Relaxed surfaces of Sr7Ru12O40 (P-1)

Miller indices refer to the conventional cell with roughly a = 5.2 Å, b = 5.2 Å, c = 35.2 Å, alpha = 88.8°, beta = 85.8°, gamma = 120.0°. A slab's termination, or an adsorbate's site, needn't be the most stable one. Unless it was free, the lattice is the bulk crystal's, which may come from another functional.

A (001) slab (40 O, 12 Ru and 7 Sr atoms, net moment 2 μB), relaxed in r2SCAN:
59
Lattice="5.206 0 0 2.5797 4.5264 0 0 0 49.9619" pbc="T T F"
O 5.454 3.908 8.187
O 6.112 2.752 8.264
Sr 2.574 4.495 9.197
O 0.976 1.631 10.836
O 3.589 2.781 10.771
O 5.887 4.5 10.844
Ru 2.616 1.475 11.857
Ru 5.212 2.983 11.853
O 4.219 1.711 12.924
O 1.619 2.769 12.907
O 4.582 4.486 12.906
Sr 2.594 4.503 14.474
O 0.985 1.701 16.049
O 5.823 4.513 16.049
O 3.584 2.796 16.052
Ru 2.603 1.49 17.101
Ru 5.203 3.003 17.101
O 4.222 1.699 18.153
O 1.615 2.791 18.154
O 4.565 4.506 18.154
Sr 2.587 4.515 19.728
O 0.978 1.712 21.302
O 3.578 2.805 21.303
O 5.815 4.524 21.302
Ru 2.596 1.501 22.354
Ru 5.196 3.014 22.354
O 4.215 1.71 23.406
O 1.609 2.803 23.406
O 4.557 4.517 23.406
Sr 0 0 24.981
O 3.228 0.009 26.555
O 6.177 1.724 26.556
O 3.571 2.817 26.556
Ru 2.589 1.513 27.608
Ru 5.189 3.025 27.608
O 1.97 0.002 28.66
O 4.208 1.721 28.659
O 6.808 2.814 28.659
Sr 5.199 0.011 30.234
O 3.221 0.02 31.808
O 6.17 1.735 31.808
O 3.564 2.828 31.809
Ru 2.582 1.524 32.861
Ru 5.182 3.036 32.861
O 1.963 0.013 33.913
O 4.202 1.73 33.91
O 6.801 2.826 33.913
Sr 5.191 0.023 35.488
O 3.567 2.816 37.038
O 3.204 0.04 37.056
O 6.166 1.758 37.055
Ru 2.573 1.543 38.109
Ru 5.17 3.052 38.105
O 1.899 0.026 39.117
O 6.81 2.896 39.125
O 4.197 1.745 39.191
Sr 5.212 0.032 40.765
O 1.673 1.775 41.698
O 2.332 0.619 41.775

A (1-13) slab (120 O, 36 Ru and 21 Sr atoms, net moment 1.7 μB), relaxed in r2SCAN with the first 65 atoms held:
177
Lattice="5.2099 0 0 0.2789 37.2175 0 0 0 28.3426" pbc="T T F"
O 1.582 3.535 11.864
O 0.932 16.914 11.972
Ru 0.257 30.773 11.952
O 4.83 35.23 11.98
O 3.186 11.404 12.094
Ru 2.551 15.86 12.12
O 1.239 26.375 12.113
O 1.875 29.709 12.099
O 0.946 5.881 12.209
Ru 2.863 25.317 12.266
O 3.494 21.015 12.517
Sr 2.852 33.747 12.506
Ru 2.564 4.956 12.75
O 4.169 14.935 12.663
O 1.927 9.414 12.777
O 4.474 24.381 12.826
O 3.55 0.566 12.914
O 4.183 3.894 12.897
O 3.538 17.296 12.985
O 0.875 32.263 13.033
O 3.843 26.742 13.147
Ru 5.448 36.72 13.061
Sr 5.16 7.93 13.304
O 4.519 20.662 13.293
Ru 5.149 16.359 13.545
O 1.857 35.795 13.602
O 0.927 11.967 13.711
O 1.563 15.302 13.697
Ru 0.251 25.816 13.69
O 4.826 30.273 13.717
O 3.182 6.446 13.831
O 1.87 24.763 13.839
O 0.941 0.924 13.946
Ru 2.545 10.904 13.858
Sr 2.535 19.333 14.127
Sr 2.848 28.789 14.244
O 4.164 9.979 14.399
Ru 2.56 -0.001 14.487
O 1.923 4.457 14.514
O 0.556 17.849 14.625
O 4.458 36.154 14.634
O 3.528 12.325 14.744
O 2.17 21.769 14.67
O 3.825 32.826 14.651
O 0.874 27.303 14.774
Ru 5.443 31.763 14.798
Sr 5.155 2.973 15.041
Ru 5.147 11.4 15.284
O 4.506 15.86 15.308
O 1.852 30.838 15.339
O 0.922 7.009 15.448
O 1.555 10.338 15.432
O 3.21 21.394 15.412
O 4.824 25.314 15.457
O 3.178 1.489 15.568
Ru 2.541 5.947 15.595
O 1.216 33.184 15.683
Sr 2.532 14.374 15.839
Sr 2.845 23.83 15.956
O 4.16 5.022 16.136
Ru 2.835 32.259 16.224
O 2.198 36.717 16.252
O 3.817 27.861 16.385
O 4.453 31.196 16.371
Ru 0.231 26.804 16.538
O 2.551 34.198 7.477
O 0.683 2.703 7.56
O 3.58 15.76 7.64
O 3.554 4.632 7.787
O 4.026 24.69 7.849
O 0.454 10.269 7.934
O 1.429 13.866 8.136
Ru 4.987 14.737 8.302
O 1.911 18.899 8.258
Ru 4.883 3.727 8.437
O 1.885 22.87 8.46
Ru 0.454 24.036 8.51
Sr 0.389 32.556 8.547
O 3.066 19.136 8.58
O 1.129 36.366 8.693
O 4.616 7.908 8.803
O 0.95 16.098 8.83
O 1.401 25.612 8.78
Ru 2.693 35.236 8.849
O 3.425 31.26 8.894
Sr 2.583 6.546 9.206
Ru 2.601 15.006 9.193
Ru 5.204 9.496 9.353
O 3.531 10.446 9.447
Ru 2.849 24.364 9.369
O 0.634 4.926 9.533
O 4.053 13.687 9.499
O 4.394 34.318 9.452
O 3.714 36.687 9.528
O 4.485 23.266 9.72
O 2.31 28.816 9.651
O 1.538 8.54 10.035
Sr 5.129 17.97 10.076
O 4.454 3.029 10.15
Sr 0.296 27.407 10.195
Ru 5.344 35.804 10.177
O 0.174 20.422 10.299
Ru 2.882 30.343 10.329
O 1.732 34.579 10.287
O 3.253 16.411 10.378
O 1.211 31.399 10.376
O 3.595 25.774 10.505
O 0.864 10.776 10.551
Sr 2.565 1.482 10.882
O 1.84 14.487 10.938
O 4.517 29.437 10.913
Ru 2.595 9.909 10.993
O 2.167 23.899 11.13
O 3.542 5.552 11.187
O 4.148 8.881 11.191
O 1.034 19.949 11.205
O 0.557 0.048 11.289
Ru 5.17 4.472 11.337
O 3.769 31.641 11.528
Sr 5.203 12.839 11.611
Sr 0.366 22.381 11.847
O 3.418 18.419 16.203
O 0.661 12.803 16.419
Ru 5.049 17.402 16.392
O 3.539 7.358 16.469
Sr 5.392 35.259 16.727
O 0.495 23.117 16.77
Ru 5.149 6.403 17.017
O 1.41 16.436 17.039
O 1.874 25.854 17.02
O 4.461 10.891 17.068
O 0.986 2.161 17.189
O 1.576 5.335 17.175
O 0.775 18.847 17.273
Ru 2.597 0.981 17.37
Sr 2.489 9.303 17.355
O 3.543 33.662 17.385
Sr 4.675 20.928 17.509
O 1.217 28.18 17.477
O 1.384 22.439 17.658
O 4.227 0.138 18.042
O 4.05 16.933 17.987
Ru 2.432 18.031 17.981
O 2.1 31.792 17.97
O 3.519 2.491 18.056
O 4.522 26.249 18.135
Ru 2.863 27.334 18.138
O 0.628 7.829 18.228
Ru 5.213 12.275 18.196
O 3.89 13.776 18.173
Sr 5.435 30.175 18.319
O 2.934 19.615 18.554
O 3.727 23.277 18.581
Ru 0.034 1.611 18.674
O 1.545 11.151 18.732
O 4.458 5.9 18.804
O 3.347 28.88 18.818
O 1.33 34.519 18.844
O 1.589 0.494 18.872
Sr 0.828 24.48 18.913
Ru 2.819 12.466 19.091
O 1.253 13.532 19.139
Ru 2.769 33.183 19.138
Sr 2.504 4.317 19.184
Sr 0.251 15.658 19.271
O 1.965 17.258 19.526
O 4.405 22.559 19.481
O 2.316 26.389 19.512
O 4.411 32.102 19.546
Ru 0.182 7.107 19.93
O 0.13 2.757 19.968
O 4.323 11.945 19.954
Ru 0.374 33.469 20.031
O 3.946 34.357 20.177
O 1.505 6.181 20.581
O 1.797 32.482 20.715
O 4.375 8.106 20.828

A (1-13) slab (120 O, 36 Ru and 21 Sr atoms, net moment 1.9 μB), relaxed in r2SCAN with the first 65 atoms held:
177
Lattice="5.2099 0 0 0.2789 37.2175 0 0 0 28.3426" pbc="T T F"
O 1.582 3.535 11.864
O 0.932 16.914 11.972
Ru 0.257 30.773 11.952
O 4.83 35.23 11.98
O 3.186 11.404 12.094
Ru 2.551 15.86 12.12
O 1.239 26.375 12.113
O 1.875 29.709 12.099
O 0.946 5.881 12.209
Ru 2.863 25.317 12.266
O 3.494 21.015 12.517
Sr 2.852 33.747 12.506
Ru 2.564 4.956 12.75
O 4.169 14.935 12.663
O 1.927 9.414 12.777
O 4.474 24.381 12.826
O 3.55 0.566 12.914
O 4.183 3.894 12.897
O 3.538 17.296 12.985
O 0.875 32.263 13.033
O 3.843 26.742 13.147
Ru 5.448 36.72 13.061
Sr 5.16 7.93 13.304
O 4.519 20.662 13.293
Ru 5.149 16.359 13.545
O 1.857 35.795 13.602
O 0.927 11.967 13.711
O 1.563 15.302 13.697
Ru 0.251 25.816 13.69
O 4.826 30.273 13.717
O 3.182 6.446 13.831
O 1.87 24.763 13.839
O 0.941 0.924 13.946
Ru 2.545 10.904 13.858
Sr 2.535 19.333 14.127
Sr 2.848 28.789 14.244
O 4.164 9.979 14.399
Ru 2.56 -0.001 14.487
O 1.923 4.457 14.514
O 0.556 17.849 14.625
O 4.458 36.154 14.634
O 3.528 12.325 14.744
O 2.17 21.769 14.67
O 3.825 32.826 14.651
O 0.874 27.303 14.774
Ru 5.443 31.763 14.798
Sr 5.155 2.973 15.041
Ru 5.147 11.4 15.284
O 4.506 15.86 15.308
O 1.852 30.838 15.339
O 0.922 7.009 15.448
O 1.555 10.338 15.432
O 3.21 21.394 15.412
O 4.824 25.314 15.457
O 3.178 1.489 15.568
Ru 2.541 5.947 15.595
O 1.216 33.184 15.683
Sr 2.532 14.374 15.839
Sr 2.845 23.83 15.956
O 4.16 5.022 16.136
Ru 2.835 32.259 16.224
O 2.198 36.717 16.252
O 3.817 27.861 16.385
O 4.453 31.196 16.371
Ru 0.231 26.804 16.538
O 2.566 34.209 7.47
O 0.698 2.704 7.573
O 3.584 15.765 7.643
O 3.56 4.626 7.787
O 4.023 24.687 7.849
O 0.468 10.264 7.926
O 1.43 13.864 8.14
Ru 4.989 14.737 8.302
O 1.904 18.928 8.266
Ru 4.89 3.728 8.44
O 1.882 22.864 8.466
Ru 0.452 24.033 8.509
Sr 0.359 32.53 8.554
O 3.037 19.18 8.653
O 1.135 36.372 8.696
O 4.62 7.909 8.799
O 0.953 16.099 8.827
O 1.399 25.608 8.781
Ru 2.696 35.238 8.845
O 3.427 31.244 8.895
Sr 2.592 6.562 9.204
Ru 2.604 15.007 9.192
Ru 5.211 9.5 9.348
O 3.538 10.443 9.448
Ru 2.847 24.36 9.369
O 4.397 34.322 9.449
O 0.638 4.928 9.534
O 4.055 13.687 9.5
O 3.718 36.689 9.528
O 2.307 28.805 9.643
O 4.483 23.262 9.719
O 1.541 8.539 10.035
O 4.457 3.029 10.15
Sr 5.13 17.968 10.074
Sr 0.296 27.408 10.191
Ru 5.349 35.803 10.177
O 0.176 20.42 10.296
Ru 2.879 30.33 10.336
O 1.735 34.582 10.285
O 3.254 16.41 10.379
O 1.213 31.393 10.376
O 3.595 25.771 10.506
O 0.861 10.772 10.551
Sr 2.565 1.472 10.879
O 1.841 14.487 10.938
O 4.514 29.43 10.924
Ru 2.599 9.906 10.995
O 2.167 23.897 11.132
O 3.543 5.547 11.186
O 4.144 8.87 11.196
O 1.032 19.948 11.206
O 0.556 0.05 11.291
Ru 5.171 4.472 11.338
O 3.779 31.647 11.522
Sr 5.205 12.839 11.612
Sr 0.363 22.381 11.84
O 3.428 18.431 16.209
O 0.663 12.801 16.417
Ru 5.054 17.4 16.393
O 3.539 7.355 16.474
Sr 5.393 35.251 16.725
O 0.492 23.103 16.782
Ru 5.149 6.404 17.015
O 1.411 16.429 17.037
O 1.873 25.849 17.022
O 4.47 10.885 17.065
O 0.989 2.162 17.187
O 1.574 5.335 17.174
O 0.783 18.846 17.274
Ru 2.6 0.979 17.368
Sr 2.498 9.32 17.352
O 3.543 33.664 17.386
Sr 4.659 20.901 17.496
O 1.217 28.176 17.481
O 1.365 22.423 17.676
O 4.23 0.138 18.042
O 4.055 16.927 17.984
Ru 2.435 18.023 17.986
O 2.1 31.793 17.971
O 3.522 2.491 18.054
O 4.521 26.244 18.135
Ru 2.864 27.331 18.139
O 0.633 7.827 18.228
Ru 5.222 12.28 18.196
O 3.889 13.766 18.169
Sr 5.433 30.175 18.317
O 2.945 19.599 18.583
O 3.699 23.3 18.569
Ru 0.036 1.611 18.672
O 1.551 11.153 18.744
O 4.46 5.898 18.805
O 3.351 28.875 18.822
O 1.33 34.52 18.846
O 1.592 0.497 18.873
Sr 0.834 24.488 18.912
Ru 2.83 12.459 19.105
O 1.271 13.533 19.149
Ru 2.768 33.183 19.138
Sr 2.501 4.309 19.182
Sr 0.247 15.645 19.274
O 1.961 17.244 19.526
O 4.363 22.576 19.465
O 2.317 26.387 19.517
O 4.41 32.102 19.547
Ru 0.184 7.105 19.928
O 0.136 2.76 19.963
O 4.329 11.965 19.976
Ru 0.373 33.468 20.032
O 3.946 34.357 20.178
O 1.509 6.185 20.579
O 1.797 32.484 20.717
O 4.374 8.107 20.818

A (012) slab (120 O, 36 Ru and 21 Sr atoms, net moment 2.4 μB), relaxed in r2SCAN with the first 63 atoms held:
177
Lattice="5.2331 0 0 -2.5928 35.8634 0 0 0 28.4416" pbc="T T F"
O 1.637 9.31 11.669
O 0.652 32.259 11.912
O -1.288 18.339 12.113
O 1.308 18.343 12.118
O 1.012 7.031 12.321
O 3.641 12.4 12.288
Ru 0.029 13.47 12.301
O -0.616 34.319 12.33
O -1.614 26.77 12.543
Sr 0 0 12.641
O 0.986 21.414 12.577
Ru 0.007 27.842 12.555
Ru 2.633 8.022 12.728
O 4.254 9.093 12.739
O 1.655 14.45 12.706
O 3.257 1.544 12.952
Ru 2.611 22.393 12.981
O -1 23.463 12.995
O 1.629 28.833 12.961
O 1.332 17.52 13.165
O 3.928 17.525 13.169
O 1.989 3.605 13.37
O 1.021 12.184 13.367
O 1.004 26.554 13.613
O -1.602 31.92 13.584
Ru 0.019 32.991 13.595
Sr 0.012 5.149 13.681
Ru 2.647 13.17 13.768
O -0.966 14.244 13.776
Sr 0.013 19.532 13.924
O 3.269 6.693 13.993
Ru 2.625 27.545 14.02
O -0.987 28.616 14.032
O 1.641 33.982 14.002
O 3.231 21.047 14.244
O 2.001 8.753 14.411
O 1.003 1.205 14.624
Ru 2.624 2.276 14.635
Sr 0.024 10.298 14.722
O 1.981 23.13 14.663
O 1.015 31.703 14.654
O 4.246 3.267 15.042
O 3.28 11.84 15.033
Sr 0.003 24.672 14.974
Ru 2.636 32.694 15.06
O -0.975 33.765 15.072
O 3.26 26.217 15.285
O 2.03 13.923 15.452
O 3.62 0.988 15.694
O 1.015 6.354 15.664
Ru 2.636 7.425 15.676
O 1.992 28.277 15.703
Sr 0.015 15.438 15.771
O 0.994 20.726 15.92
Ru 2.614 21.8 15.928
Sr 0.016 29.821 16.014
Ru 0.008 1.979 16.101
O 1.63 3.05 16.112
O 4.257 8.416 16.083
O -0.994 22.786 16.328
O -1.961 31.365 16.325
O 1.333 17.445 16.527
O 3.929 17.45 16.531
O 0.808 9.509 7.298
O 0.208 23.401 7.323
O 2.363 34.8 7.741
O 3.682 7.648 7.751
O 1.084 13.026 7.843
O 4.149 14.99 8.108
O 1.058 27.456 8.074
O -0.315 19.162 8.224
Ru -0.228 8.63 8.291
Ru 2.513 14.134 8.339
O 2.727 18.41 8.264
O 3.229 21.678 8.413
O -1.108 29.379 8.361
Sr 2.739 0.654 8.556
Ru -0.619 22.684 8.594
Ru 2.488 28.519 8.619
O 0.614 2.026 8.697
O 3.684 12.843 9.016
O 4.712 4.532 9.15
O 0.903 32.838 9.195
Ru 2.487 33.948 9.239
Ru 0.106 13.949 9.273
O -1.566 27.227 9.274
Sr 2.695 5.968 9.437
O 1.52 15.322 9.364
O 2.891 17.834 9.408
O -0.113 18.849 9.387
Ru 0.077 28.352 9.54
O 0.708 7.59 9.557
O 1.52 29.708 9.66
O -1.055 34.934 9.74
O 0.543 21.847 9.813
O -0.677 9.558 9.885
Ru 0.06 3.093 10.017
O -0.8 23.839 10.09
O -1.725 32.598 10.086
O 3.609 2.061 10.185
Sr 2.24 20.07 10.194
O 1.696 4.085 10.489
Sr 2.669 11.136 10.482
O 0.753 12.729 10.635
Ru -0.087 33.539 10.615
O 1.506 34.782 10.567
Sr 2.652 25.521 10.756
O 0.728 27.104 10.881
O -0.649 14.699 10.952
O -0.702 29.064 11.209
O 3.621 7.218 11.266
Ru 0.019 8.301 11.273
O 0.962 1.954 11.36
Sr 2.697 16.258 11.399
Ru -0.027 22.673 11.514
O 3.59 21.541 11.558
Ru 2.656 2.882 11.677
O 4.278 3.879 11.681
Sr 2.658 30.725 11.671
O 1.612 23.663 11.902
O 3.636 6.129 16.713
O 0.973 11.562 16.69
Ru 2.613 12.541 16.721
O 2.054 33.46 16.743
O 3.627 20.495 16.913
O 0.969 25.928 16.951
Ru 2.61 26.942 16.978
Sr 0.044 34.951 16.973
Ru 0.022 7.137 17.125
O 4.218 13.616 17.146
O 1.656 8.219 17.152
O -0.975 27.883 17.345
O 0.748 0.739 17.42
Ru -0.012 21.503 17.383
O 1.627 22.561 17.426
O 1.344 16.649 17.611
O 3.989 16.727 17.683
O 4.549 2.68 17.795
O 3.595 11.304 17.835
Sr 2.655 4.274 17.906
O 1.165 30.976 18.015
Ru 2.804 32.192 18.019
O -1.658 25.653 18.065
O 1.651 13.326 18.232
Sr 2.59 18.78 18.165
Ru 0.019 12.216 18.373
O -0.832 33.104 18.418
O 0.733 5.85 18.476
O 1.642 27.668 18.508
Ru -0.015 26.605 18.613
O 0.61 20.173 18.71
O 3.683 0.284 18.947
O 4.572 7.797 18.864
Sr 2.636 9.453 19.014
Sr 3.203 14.863 18.968
Ru 0.088 1.427 19.106
O -0.802 22.094 19.123
O -1.484 30.866 19.086
Sr 2.6 23.871 19.159
O 0.581 10.778 19.27
Ru 0.236 31.712 19.449
O 1.518 2.745 19.531
O 0.535 25.137 19.493
O 1.758 32.824 19.493
O -0.529 13.248 19.75
Ru 2.505 1.238 20.016
O -0.624 27.588 19.974
Ru 0.3 6.738 20.091
Sr 2.597 29.084 20.103
O 1.05 0.116 20.24
Ru -0.336 20.659 20.279
O 3.617 19.474 20.397
O 4.13 1.986 20.562
O 1.63 7.701 20.639
O 0.645 30.54 20.743
O 4.513 5.816 21.066
O 0.634 21.144 21.577

A (103) slab (120 O, 36 Ru and 21 Sr atoms, net moment 1.9 μB), relaxed in r2SCAN with the first 73 atoms held:
177
Lattice="5.206 0 0 -2.9788 36.6397 0 0 0 28.8376" pbc="T T F"
O 0.623 23.297 11.862
O 0.998 14.088 12.042
O -2.338 28.817 12.02
Ru 2.615 13.02 12.135
O 1.905 17.316 12.05
Ru 2.617 2.093 12.227
O 0.618 34.338 12.174
O 4.235 1.024 12.322
Ru 2.237 33.269 12.268
O 2.949 18.046 12.445
Ru 2.239 22.343 12.36
O 1.986 6.545 12.475
O -1.35 21.274 12.453
O -0.976 12.066 12.633
O 1.61 26.796 12.607
O -1.351 32.319 12.764
Sr 0.008 5.037 12.927
O 3.605 14.409 13.072
Sr -0.368 25.289 13.059
O -1.988 34.646 13.222
O 3.236 3.529 13.379
O 0.986 9.05 13.533
O 2.866 23.776 13.513
Ru 2.605 7.981 13.627
Ru 0.007 13.443 13.585
O 1.629 12.378 13.681
O 0.61 29.301 13.665
Ru -0.37 33.696 13.719
Ru 2.229 28.232 13.759
O 1.249 32.627 13.813
O 1.978 1.508 13.967
O 4.223 7.031 14.124
O 1.598 21.77 14.1
O 0.605 17.946 14.207
Sr 2.583 16.385 14.301
O -1.359 27.283 14.256
Sr 0 0 14.419
Sr -0.356 20.255 14.536
O 3.586 9.357 14.582
O 1.622 18.694 14.631
O 0.629 14.87 14.738
O -1.996 29.609 14.714
O 0.249 35.132 14.871
O 0.978 4.012 15.024
Ru 2.597 2.944 15.119
Ru -0.002 8.407 15.078
O 1.617 7.339 15.173
O 0.599 24.261 15.156
Ru -0.377 28.659 15.21
O -0.639 12.864 15.324
Ru 2.221 23.197 15.252
O 1.241 27.59 15.304
O -1.009 33.111 15.458
O 4.215 1.994 15.615
Sr 2.595 11.351 15.778
O -1.377 22.23 15.766
Sr 2.219 31.603 15.91
O 3.578 4.32 16.073
O 0.617 9.843 16.23
O 3.203 24.574 16.205
O 3.577 15.366 16.385
O -0.721 18.594 16.392
O 0.242 30.095 16.362
Ru -0.012 14.297 16.478
O -2.008 35.615 16.516
Ru -0.009 3.37 16.57
Ru -0.39 34.547 16.61
O 1.609 2.302 16.664
Ru -0.387 23.62 16.702
O 4.565 7.822 16.818
O 0.322 19.323 16.788
O 1.23 22.551 16.795
O 1.604 13.343 16.975
O 3.623 13.136 7.634
O -1.915 33.295 7.767
O -0.282 5.686 7.932
O 1.472 11.238 8.036
O -0.582 25.957 8.046
O 1.143 31.398 8.195
Ru -0.177 12.104 8.268
Ru -0.492 32.272 8.399
O 1 13.445 8.85
Sr 2.77 4.043 8.901
O 0.68 33.617 8.944
Sr 2.271 24.217 9.063
O 0.577 2.739 9.197
O 3.489 7.781 9.226
Ru 2.642 12.312 9.164
Ru -0.141 6.666 9.35
O 0.23 22.87 9.267
Ru 2.318 32.514 9.307
O 4.103 10.984 9.405
O -2.084 28.021 9.355
O 3.241 16.768 9.518
Ru -0.507 26.911 9.477
O -1.449 31.165 9.533
O 4.675 0.259 9.831
O 1.553 5.723 9.925
O -0.912 17.506 9.891
O -0.859 20.459 9.868
O 0.875 8.086 10.08
O 1.175 25.976 10.075
Sr -0.071 15.193 10.229
O 0.505 28.326 10.229
Sr -0.306 35.463 10.303
O 3.318 13.635 10.417
Sr 2.424 19.165 10.353
O -2.229 33.843 10.549
Ru 0.037 1.752 10.582
O 3.568 2.798 10.684
Ru 2.504 7.187 10.7
Ru -0.332 21.952 10.718
O 4.101 5.953 10.757
O 3.203 22.982 10.794
Ru 2.142 27.429 10.83
O 1.881 11.713 10.88
O -1.478 26.187 10.878
O 1.534 31.935 11.026
O 1.668 0.816 11.122
O 1.278 20.997 11.342
Sr 0.03 10.056 11.507
Sr -0.334 30.322 11.636
O 0.915 2.978 11.852
O 3.203 8.596 11.879
O -0.972 28.033 16.951
O 1.299 33.655 17.001
Sr 2.562 6.322 17.198
Sr 2.235 26.577 17.319
O 0.951 15.636 17.507
O 0.559 35.851 17.679
O 0.695 4.709 17.806
O 0.359 24.951 17.921
Ru 0.086 9.211 18.007
O 3.704 10.452 17.957
O -0.976 13.645 18.037
O -1.879 30.622 18.043
Ru 2.56 14.677 18.126
Ru -0.245 29.408 18.119
O -1.345 33.872 18.161
Ru 2.197 34.936 18.243
O 4.459 2.809 18.29
O -1.072 23.041 18.447
Sr 2.552 1.19 18.542
Sr -0.189 17.487 18.489
O 1.721 8.314 18.611
Sr 2.308 21.464 18.628
O 1.348 28.522 18.591
O 3.049 19.107 18.67
O 1.05 10.665 18.767
O 3.108 16.153 18.981
O -2.462 36.441 18.985
O 0.688 30.807 19.105
O 3.682 5.489 19.301
O -1.161 19.75 19.284
Ru 2.734 9.73 19.359
O -1.925 25.509 19.408
Ru -0.086 4.14 19.529
O 4.311 8.62 19.482
Ru 2.402 29.979 19.526
O 1.999 13.749 19.566
O -1.282 28.868 19.636
O 1.646 33.978 19.632
Ru -0.29 24.388 19.655
Sr -0.066 12.412 19.781
O 1.553 3.038 19.893
Sr -0.522 32.643 19.963
O 1.152 23.082 20.132
Ru 2.725 4.384 20.436
Ru 2.105 24.631 20.543
O 1.089 5.26 20.635
O 0.67 25.784 20.689
O 2.822 10.691 20.787
O 1.32 19.85 20.819
O -2.393 31.212 20.761
O 4.148 3.362 21.07
O -1.469 23.933 21.153
O 2.265 20.17 21.525

A (103) slab (120 O, 36 Ru and 21 Sr atoms, net moment 2 μB), relaxed in r2SCAN with the first 73 atoms held:
177
Lattice="5.206 0 0 -2.9788 36.6397 0 0 0 28.8376" pbc="T T F"
O 0.623 23.297 11.862
O 0.998 14.088 12.042
O -2.338 28.817 12.02
Ru 2.615 13.02 12.135
O 1.905 17.316 12.05
Ru 2.617 2.093 12.227
O 0.618 34.338 12.174
O 4.235 1.024 12.322
Ru 2.237 33.269 12.268
O 2.949 18.046 12.445
Ru 2.239 22.343 12.36
O 1.986 6.545 12.475
O -1.35 21.274 12.453
O -0.976 12.066 12.633
O 1.61 26.796 12.607
O -1.351 32.319 12.764
Sr 0.008 5.037 12.927
O 3.605 14.409 13.072
Sr -0.368 25.289 13.059
O -1.988 34.646 13.222
O 3.236 3.529 13.379
O 0.986 9.05 13.533
O 2.866 23.776 13.513
Ru 2.605 7.981 13.627
Ru 0.007 13.443 13.585
O 1.629 12.378 13.681
O 0.61 29.301 13.665
Ru -0.37 33.696 13.719
Ru 2.229 28.232 13.759
O 1.249 32.627 13.813
O 1.978 1.508 13.967
O 4.223 7.031 14.124
O 1.598 21.77 14.1
O 0.605 17.946 14.207
Sr 2.583 16.385 14.301
O -1.359 27.283 14.256
Sr 0 0 14.419
Sr -0.356 20.255 14.536
O 3.586 9.357 14.582
O 1.622 18.694 14.631
O 0.629 14.87 14.738
O -1.996 29.609 14.714
O 0.249 35.132 14.871
O 0.978 4.012 15.024
Ru 2.597 2.944 15.119
Ru -0.002 8.407 15.078
O 1.617 7.339 15.173
O 0.599 24.261 15.156
Ru -0.377 28.659 15.21
O -0.639 12.864 15.324
Ru 2.221 23.197 15.252
O 1.241 27.59 15.304
O -1.009 33.111 15.458
O 4.215 1.994 15.615
Sr 2.595 11.351 15.778
O -1.377 22.23 15.766
Sr 2.219 31.603 15.91
O 3.578 4.32 16.073
O 0.617 9.843 16.23
O 3.203 24.574 16.205
O 3.577 15.366 16.385
O -0.721 18.594 16.392
O 0.242 30.095 16.362
Ru -0.012 14.297 16.478
O -2.008 35.615 16.516
Ru -0.009 3.37 16.57
Ru -0.39 34.547 16.61
O 1.609 2.302 16.664
Ru -0.387 23.62 16.702
O 4.565 7.822 16.818
O 0.322 19.323 16.788
O 1.23 22.551 16.795
O 1.604 13.343 16.975
O 3.631 13.157 7.645
O -1.914 33.291 7.766
O -0.277 5.687 7.931
O 1.476 11.236 8.046
O -0.576 25.989 8.033
O 1.145 31.396 8.194
Ru -0.175 12.105 8.268
Ru -0.49 32.27 8.399
O 1.007 13.447 8.845
Sr 2.758 4.032 8.903
O 0.682 33.615 8.945
Sr 2.265 24.207 9.067
O 0.579 2.731 9.198
O 3.492 7.782 9.227
Ru 2.648 12.316 9.161
Ru -0.14 6.665 9.349
O 0.221 22.881 9.265
Ru 2.32 32.512 9.307
O 4.107 10.987 9.407
O -2.076 28.031 9.361
O 3.258 16.781 9.512
Ru -0.502 26.921 9.475
O -1.447 31.163 9.532
O 4.675 0.254 9.827
O 1.554 5.725 9.925
O -0.897 17.511 9.903
O -0.869 20.471 9.866
O 0.876 8.085 10.081
O 1.178 25.983 10.066
Sr -0.068 15.189 10.222
O 0.51 28.333 10.229
Sr -0.305 35.464 10.302
O 3.318 13.639 10.422
Sr 2.425 19.159 10.355
O -2.228 33.841 10.549
Ru 0.035 1.745 10.585
O 3.569 2.794 10.683
Ru 2.505 7.188 10.701
Ru -0.334 21.957 10.717
O 4.102 5.953 10.757
O 3.205 22.992 10.8
Ru 2.145 27.432 10.833
O 1.884 11.713 10.883
O -1.474 26.191 10.873
O 1.536 31.933 11.026
O 1.667 0.811 11.128
O 1.279 21.002 11.332
Sr 0.033 10.063 11.503
Sr -0.334 30.329 11.639
O 0.92 2.981 11.85
O 3.204 8.595 11.881
O -0.973 28.034 16.948
O 1.295 33.653 17.002
Sr 2.561 6.314 17.196
Sr 2.23 26.571 17.319
O 0.947 15.63 17.52
O 0.56 35.855 17.674
O 0.693 4.711 17.806
O 0.348 24.956 17.92
Ru 0.081 9.209 18.005
O 3.698 10.449 17.959
O -0.977 13.633 18.03
O -1.881 30.62 18.04
Ru 2.563 14.677 18.125
Ru -0.246 29.407 18.119
O -1.346 33.876 18.162
Ru 2.197 34.942 18.24
O 4.457 2.811 18.291
O -1.087 23.046 18.444
Sr 2.552 1.189 18.544
Sr -0.156 17.527 18.519
O 1.715 8.31 18.612
O 3.042 19.108 18.551
O 1.347 28.522 18.591
Sr 2.263 21.46 18.666
O 1.043 10.661 18.776
O 3.126 16.148 18.958
O -2.463 36.445 18.988
O 0.687 30.807 19.103
O -1.205 19.764 19.21
O 3.68 5.491 19.302
Ru 2.728 9.724 19.36
O -1.946 25.521 19.405
Ru -0.087 4.141 19.528
O 4.3 8.613 19.476
Ru 2.402 29.98 19.524
O 2.017 13.738 19.562
O -1.283 28.87 19.635
O 1.643 33.984 19.63
Ru -0.312 24.397 19.654
Sr -0.061 12.424 19.78
O 1.551 3.04 19.892
Sr -0.518 32.647 19.962
O 1.124 23.099 20.151
Ru 2.723 4.385 20.437
Ru 2.084 24.649 20.543
O 1.087 5.261 20.636
O 1.12 18.706 20.735
O 0.645 25.797 20.687
O 2.816 10.671 20.794
O -2.394 31.216 20.757
O 1.334 19.915 20.861
O 4.146 3.364 21.07
O -1.492 23.947 21.152
